Relaxed crystal structures

BiAsSe3 (R3m), relaxed in HSE06+D3:
{"group": "R3m", "cell": {"a": 3.896, "c": 27.714}, "sites": [["Bi", "3a", 0, 0, 0], ["As", "3a", 0, 0, 0.2016], ["Se", "3a", 0, 0, 0.3933], ["Se", "3a", 0, 0, 0.5946], ["Se", "3a", 0, 0, 0.8196]]}

BiAsSe3 (Pnma), relaxed in HSE06+D3:
{"group": "Pnma", "cell": {"a": 11.258, "b": 3.848, "c": 11.407}, "sites": [["Bi", "4c", -0.0006, 0.25, 0.1663], ["As", "4c", 0.3609, 0.25, 0.9475], ["Se", "4c", 0.0605, 0.25, 0.6223], ["Se", "4c", 0.2053, 0.25, 0.3118], ["Se", "4c", 0.365, 0.25, 0.5597]]}

BiGaSe3 (Ama2), relaxed in HSE06+D3:
{"group": "Ama2", "cell": {"a": 3.983, "b": 21.602, "c": 6.357}, "sites": [["Bi", "4b", 0.25, 0.1599, 0], ["Ga", "4b", 0.25, 0.3866, 0.0477], ["Se", "4b", 0.25, 0.0646, 0.7081], ["Se", "4b", 0.25, 0.2867, 0.211], ["Se", "4b", 0.25, 0.4169, 0.6923]]}

BiGaSe3 (Pm), relaxed in HSE06+D3:
{"group": "Pm", "cell": {"a": 6.426, "b": 3.963, "c": 10.809, "beta": 100.44}, "sites": [["Bi", "1a", 0.1133, 0, 0.3274], ["Ga", "1a", 0.3047, 0, 0.7843], ["Se", "1a", 0.766, 0, 0.1326], ["Se", "1a", 0.4066, 0, 0.5824], ["Se", "1a", 0.9707, 0, 0.8438], ["Bi", "1b", 0.7267, 0.5, 0.6914], ["Ga", "1b", 0.6349, 0.5, 0.2318], ["Se", "1b", 0.4928, 0.5, 0.8855], ["Se", "1b", 0.8586, 0.5, 0.4352], ["Se", "1b", 0.2628, 0.5, 0.1733]]}

DyBiSe3 (R3m), relaxed in HSE06+D3:
{"group": "R3m", "cell": {"a": 4.059, "c": 28.186}, "sites": [["Dy", "3a", 0, 0, 0], ["Bi", "3a", 0, 0, 0.1987], ["Se", "3a", 0, 0, 0.3836], ["Se", "3a", 0, 0, 0.6038], ["Se", "3a", 0, 0, 0.8112]]}

BiAlSe3 (Ama2), relaxed in HSE06+D3:
{"group": "Ama2", "cell": {"a": 3.977, "b": 21.621, "c": 6.383}, "sites": [["Bi", "4b", 0.25, 0.1603, 0], ["Al", "4b", 0.25, 0.3854, 0.0519], ["Se", "4b", 0.25, 0.0662, 0.7044], ["Se", "4b", 0.25, 0.2865, 0.2119], ["Se", "4b", 0.25, 0.4145, 0.6989]]}

BiAlSe3 (P21/c), relaxed in HSE06+D3:
{"group": "P2_1/c", "cell": {"a": 9.512, "b": 7.889, "c": 6.978, "beta": 92.85}, "sites": [["Bi", "4e", 0.3198, 0.6186, 0.0943], ["Al", "4e", 0.2514, 0.3374, 0.5946], ["Se", "4e", 0.1351, 0.3729, 0.8938], ["Se", "4e", 0.1751, 0.5942, 0.4422], ["Se", "4e", 0.4666, 0.1939, 0.6939]]}
